Relaxed surfaces of TiNiGe (Pnma)

Miller indices refer to the conventional cell with roughly a = 6.2 Å, b = 3.7 Å, c = 7.1 Å. A slab's termination, or an adsorbate's site, needn't be the most stable one. Unless it was free, the lattice is the bulk crystal's, which may come from another functional.

A (210) slab (16 Ge, 16 Ni and 16 Ti atoms), relaxed in r2SCAN:
48
Lattice="7.0933 0 0 0 9.7079 0 0 0 23.1324" pbc="T T F"
Ge 6.219 2.334 7.273
Ge 4.421 7.188 7.273
Ti 4.933 4.675 7.676
Ti 5.707 9.529 7.676
Ni 4.019 1.829 8.068
Ni 6.621 6.683 8.068
Ni 0.36 4.145 8.21
Ni 3.187 8.999 8.21
Ge 2.646 3.697 8.315
Ge 0.9 8.551 8.315
Ti 1.316 1.422 8.483
Ti 2.231 6.276 8.483
Ge 4.4 0.334 9.875
Ti 5.737 2.62 9.912
Ge 6.24 5.188 9.875
Ti 4.903 7.474 9.912
Ni 3.94 4.626 10.201
Ni 6.7 9.48 10.201
Ni 3.066 2.203 10.441
Ni 0.481 7.057 10.441
Ti 1.384 4.183 10.75
Ti 2.163 9.037 10.75
Ge 0.81 1.635 11.012
Ge 2.736 6.489 11.012
Ge 4.357 3.219 12.12
Ge 6.283 8.073 12.12
Ti 4.931 0.671 12.383
Ti 5.709 5.525 12.383
Ni 6.613 2.651 12.691
Ni 4.027 7.505 12.691
Ni 0.393 0.227 12.931
Ni 3.153 5.081 12.931
Ti 2.19 2.234 13.22
Ti 1.356 7.088 13.22
Ge 0.854 4.52 13.257
Ge 2.693 9.374 13.257
Ti 4.862 3.432 14.649
Ti 5.778 8.286 14.649
Ge 6.193 1.157 14.818
Ge 4.447 6.011 14.818
Ni 3.907 0.709 14.922
Ni 6.733 5.563 14.922
Ni 0.472 3.025 15.065
Ni 3.075 7.878 15.065
Ti 1.387 0.179 15.456
Ti 2.16 5.033 15.456
Ge 2.673 2.52 15.859
Ge 0.874 7.374 15.859

A (210) slab with H added as an adsorbate (16 Ge, 1 H, 16 Ni and 16 Ti atoms), relaxed in r2SCAN with the first 24 atoms held:
49
Lattice="7.0933 0 0 0 9.7079 0 0 0 23.1324" pbc="T T F"
Ge 6.219 2.334 6.023
Ge 4.421 7.188 6.023
Ti 4.933 4.675 6.426
Ti 5.707 9.529 6.426
Ni 4.019 1.829 6.818
Ni 6.621 6.683 6.818
Ni 0.36 4.145 6.96
Ni 3.187 8.999 6.96
Ge 2.646 3.697 7.065
Ge 0.9 8.551 7.065
Ti 1.316 1.422 7.233
Ti 2.231 6.276 7.233
Ge 4.4 0.334 8.625
Ge 6.24 5.188 8.625
Ti 5.737 2.62 8.662
Ti 4.903 7.474 8.662
Ni 3.94 4.626 8.951
Ni 6.7 9.48 8.951
Ni 3.066 2.203 9.191
Ni 0.481 7.057 9.191
Ti 1.384 4.183 9.5
Ti 2.163 9.037 9.5
Ge 0.81 1.635 9.762
Ge 2.736 6.489 9.762
Ge 4.359 3.214 10.884
Ge 6.276 8.066 10.865
Ti 4.927 0.668 11.129
Ti 5.714 5.522 11.123
Ni 6.625 2.66 11.447
Ni 4.023 7.504 11.44
Ni 0.393 0.215 11.645
Ni 3.15 5.077 11.677
Ti 2.18 2.226 11.976
Ge 0.854 4.52 12.023
Ti 1.337 7.073 11.976
Ge 2.689 9.369 12.005
Ti 4.881 3.457 13.435
Ti 5.787 8.292 13.385
Ge 6.219 1.164 13.527
Ge 4.46 6.034 13.538
Ni 3.919 0.736 13.653
Ni 6.744 5.532 13.772
Ni 3.076 7.891 13.81
Ni 0.454 3.06 13.882
Ti 1.405 0.191 14.206
Ti 2.182 5.06 14.21
Ge 2.678 2.54 14.6
H 6.459 4.101 14.59
Ge 0.882 7.402 14.609
